Relaxed structures from a DFT study of a free-standing 0.8 nm diameter [100] nanowire of WSi2 (I4/mmm); 12 atoms per repeat

They can include metastable forms, forms that only their symmetry keeps from distorting, and reference structures, such as a clean host or a free molecule. Many lattices were held, and may come from another functional.

A wire (8 Si and 4 W atoms), relaxed in PBEsol:
12
Lattice="3.2138 0 0 0 18.2 0 0 -9.1 15.7617" pbc="T F F"
Si 1.607 6.038 4.926
Si 1.607 2.5 5.105
W 0 4.441 6.094
W 0 7.357 6.274
Si 1.607 2.554 7.396
Si 1.607 5.937 7.491
Si 0 4.268 8.623
Si 0 1.197 8.817
Si 0 7.416 8.773
W 1.607 2.791 9.922
W 1.607 5.824 9.977
Si 0 4.278 11.172

A wire (8 Si and 4 W atoms), relaxed in r2SCAN:
12
Lattice="3.2138 0 0 0 18.2 0 0 -9.1 15.7617" pbc="T F F"
Si 1.607 6.067 4.934
Si 1.607 2.472 5.126
W 0 4.461 6.081
W 0 7.376 6.276
Si 1.607 2.507 7.405
Si 1.607 5.955 7.491
Si 0 4.265 8.612
Si 0 1.185 8.822
Si 0 7.413 8.773
W 1.607 2.787 9.92
W 1.607 5.826 9.977
Si 0 4.286 11.154
